Relaxed structures: Pm-3m RbGeI3(100) on C2/m Ga4GeO8(001)

2 cells of RbGeI3(100) on 4 of Ga4GeO8(001), with [001] along [010]; the film is strained by +4.6% and +3.2% in the plane and −1.1% along its normal. The learned potential PET-MAD placed the film on the substrate, for up to three pairs of terminations. DFT then relaxed up to 6 Å on each side of the interface, with the rest of the substrate held and the rest of the film rigid, and the same atoms of each slab alone.

The interface (48 Ga, 20 Ge, 24 I, 96 O and 8 Rb atoms), relaxed in r2SCAN+rVV10:
196
Lattice="-6.0142 0 0 0 -12.1829 0 0 0 60.48" pbc="T T F"
O -4.508 -10.882 6.778
O -1.501 -10.882 6.778
O -6.012 -4.791 6.778
O -3.004 -4.791 6.778
O -4.51 -7.479 7.482
O -1.503 -7.479 7.482
O -6.013 -1.388 7.482
O -3.006 -1.388 7.482
Ga -6.013 -6.34 7.69
Ga -3.006 -6.34 7.69
Ga -4.51 -0.248 7.69
Ga -1.502 -0.248 7.69
Ga -4.51 -9.4 7.803
Ga -1.503 -9.4 7.803
Ga -6.014 -3.309 7.803
Ga -3.006 -3.309 7.803
O -3.007 -9.536 8.864
O 0 -9.536 8.864
O -4.51 -3.444 8.864
O -1.503 -3.444 8.864
O -4.511 -11.796 9.536
O -1.504 -11.796 9.536
O -3.008 -5.704 9.536
O -0.001 -5.704 9.536
Ge -3.007 -10.788 10.284
Ge 0 -10.788 10.284
Ge -4.511 -4.696 10.284
Ge -1.504 -4.696 10.284
O -4.511 -9.745 10.892
O -1.504 -9.745 10.892
O -3.007 -3.654 10.892
O 0 -3.654 10.892
O -3.007 -11.597 11.945
O 0 -11.597 11.945
O -4.511 -5.506 11.945
O -1.504 -5.506 11.945
Ga -4.511 -8.833 12.451
Ga -1.504 -8.833 12.451
Ga -3.007 -2.742 12.451
Ga 0 -2.742 12.451
O -3.007 -7.819 12.63
O 0 -7.819 12.63
O -4.511 -1.728 12.63
O -1.504 -1.728 12.63
Ga -4.511 -12.016 13.062
Ga -1.504 -12.016 13.062
Ga -3.007 -5.924 13.062
Ga 0 -5.924 13.062
O -4.511 -10.098 13.836
O -1.504 -10.098 13.836
O -3.007 -4.006 13.836
O 0 -4.006 13.836
O -4.511 -6.139 14.419
O -1.504 -6.139 14.419
O -3.007 -0.048 14.419
O 0 -0.048 14.419
Ga -3.007 -10.313 15.194
Ga 0 -10.313 15.194
Ga -4.511 -4.221 15.194
Ga -1.504 -4.221 15.194
O -3.007 -8.418 15.626
O 0 -8.418 15.626
O -4.511 -2.326 15.626
O -1.504 -2.326 15.626
Ga -4.511 -7.403 15.804
Ga -1.504 -7.403 15.804
Ga -3.007 -1.312 15.804
Ga 0 -1.312 15.804
O -4.511 -10.731 16.311
O -1.504 -10.731 16.311
O -3.007 -4.64 16.311
O 0 -4.64 16.311
O -4.511 -6.533 17.431
O -1.504 -6.533 17.431
O -3.007 -0.442 17.431
O 0 -0.442 17.431
Ge -4.511 -11.504 17.972
Ge -1.504 -11.504 17.972
Ge -3.007 -5.412 17.972
Ge 0 -5.412 17.972
O -3.007 -10.383 18.512
O 0 -10.383 18.512
O -4.511 -4.292 18.512
O -1.504 -4.292 18.512
O -3.007 -6.185 19.632
O 0 -6.185 19.632
O -4.511 -0.093 19.632
O -1.504 -0.093 19.632
Ga -3.007 -9.513 20.139
Ga 0 -9.513 20.139
Ga -4.511 -3.421 20.139
Ga -1.504 -3.421 20.139
O -4.511 -8.498 20.317
O -1.504 -8.498 20.317
O -3.007 -2.407 20.317
O 0 -2.407 20.317
Ga -4.511 -6.603 20.75
Ga -1.504 -6.603 20.75
Ga -3.007 -0.512 20.75
Ga 0 -0.512 20.75
O -3.007 -10.777 21.524
O 0 -10.777 21.524
O -4.511 -4.685 21.524
O -1.504 -4.685 21.524
O -3.007 -6.818 22.107
O 0 -6.818 22.107
O -4.511 -0.727 22.107
O -1.504 -0.727 22.107
Ga -4.511 -10.992 22.882
Ga -1.504 -10.992 22.882
Ga -3.007 -4.9 22.882
Ga 0 -4.9 22.882
O -4.511 -9.097 23.314
O -1.504 -9.097 23.314
O -3.007 -3.005 23.314
O 0 -3.005 23.314
Ga -3.007 -8.083 23.492
Ga 0 -8.083 23.492
Ga -4.511 -1.991 23.492
Ga -1.504 -1.991 23.492
O -3.006 -11.319 24.028
O -0.001 -11.319 24.029
O -4.511 -5.292 24.047
O -1.503 -5.279 24.038
O -4.51 -1.057 25.027
O -1.503 -1.052 25.025
O -3.003 -7.193 25.101
O -0.003 -7.192 25.101
Ge -3.003 -12.178 25.64
Ge -0.003 -12.177 25.64
Ge -4.51 -6.13 25.698
Ge -1.503 -6.104 25.676
O -4.51 -11.201 26.351
O -1.503 -11.194 26.379
O -3.002 -5.059 26.363
O -0.003 -5.058 26.362
O -2.999 -1.204 27.075
O -0.007 -1.204 27.075
O -4.511 -7.21 27.267
O -1.503 -7.117 27.256
Ga -4.51 -10.53 28.149
Ga -6.011 -4.255 28.071
Ga -3.008 -4.255 28.073
Ga -4.51 -1.292 28.133
Ga -1.503 -1.286 28.148
Ga -1.502 -10.505 28.206
O -5.992 -9.426 28.216
O -3.027 -9.425 28.22
O -4.509 -3.19 28.245
Ga -2.972 -7.493 28.318
Ga -0.035 -7.493 28.322
O -1.502 -3.207 28.386
O -4.509 -12.017 29.162
O -1.502 -12.015 29.186
O -5.884 -5.727 29.157
O -3.132 -5.73 29.158
Ge -4.508 -6.005 30.532
I -1.496 -8.072 30.708
I -4.504 -3.551 31.563
I -4.435 -7.094 33.729
I -4.428 -0.477 33.744
Rb -1.428 -10.003 34.267
Rb -1.464 -3.832 34.254
I -4.44 -9.897 36.63
Ge -4.44 -6.851 36.63
I -1.433 -6.851 36.63
I -4.44 -3.805 36.63
Ge -4.44 -0.759 36.63
I -1.433 -0.759 36.63
Rb -1.433 -9.897 39.511
I -4.44 -6.851 39.511
Rb -1.433 -3.805 39.511
I -4.44 -0.759 39.511
I -4.44 -9.897 42.391
Ge -4.44 -6.851 42.391
I -1.433 -6.851 42.391
I -4.44 -3.805 42.391
Ge -4.44 -0.759 42.391
I -1.433 -0.759 42.391
Rb -1.433 -9.897 45.272
I -4.44 -6.851 45.272
Rb -1.433 -3.805 45.272
I -4.44 -0.759 45.272
I -4.44 -9.897 48.153
Ge -4.44 -6.851 48.153
I -1.433 -6.851 48.153
I -4.44 -3.805 48.153
Ge -4.44 -0.759 48.153
I -1.433 -0.759 48.153
Rb -1.417 -3.953 50.605
Rb -1.504 -9.86 50.675
I -4.425 -6.529 51.039
I -4.411 -1.554 51.179
I -4.537 -9.972 52.855
I -1.339 -0.632 53.737
Ge -4.655 -0.336 53.665

The strained slab of Pm-3m RbGeI3(100) alone (8 Ge, 24 I and 8 Rb atoms), relaxed in r2SCAN+rVV10:
40
Lattice="-6.0142 0 0 0 -12.1829 0 0 0 35.84" pbc="T T F"
I -1.328 -6.698 6.574
Ge -4.648 -6.423 6.654
I -4.54 -3.868 7.412
I -4.388 -7.581 9.158
I -4.406 -0.482 9.309
Rb -1.507 -3.782 9.603
Rb -1.396 -10.023 9.695
I -4.427 -9.895 12.161
Ge -4.427 -6.849 12.161
I -1.42 -6.849 12.161
I -4.427 -3.803 12.161
Ge -4.427 -0.758 12.161
I -1.42 -0.758 12.161
Rb -1.42 -9.895 15.041
I -4.427 -6.849 15.041
Rb -1.42 -3.803 15.041
I -4.427 -0.758 15.041
I -4.427 -9.895 17.922
Ge -4.427 -6.849 17.922
I -1.42 -6.849 17.922
I -4.427 -3.803 17.922
Ge -4.427 -0.758 17.922
I -1.42 -0.758 17.922
Rb -1.42 -9.895 20.803
I -4.427 -6.849 20.803
Rb -1.42 -3.803 20.803
I -4.427 -0.758 20.803
I -4.427 -9.895 23.683
Ge -4.427 -6.849 23.683
I -1.42 -6.849 23.683
I -4.427 -3.803 23.683
Ge -4.427 -0.758 23.683
I -1.42 -0.758 23.683
Rb -1.404 -3.951 26.136
Rb -1.491 -9.858 26.206
I -4.412 -6.527 26.57
I -4.399 -1.552 26.71
I -4.524 -9.97 28.385
Ge -4.642 -0.334 29.196
I -1.326 -0.63 29.268
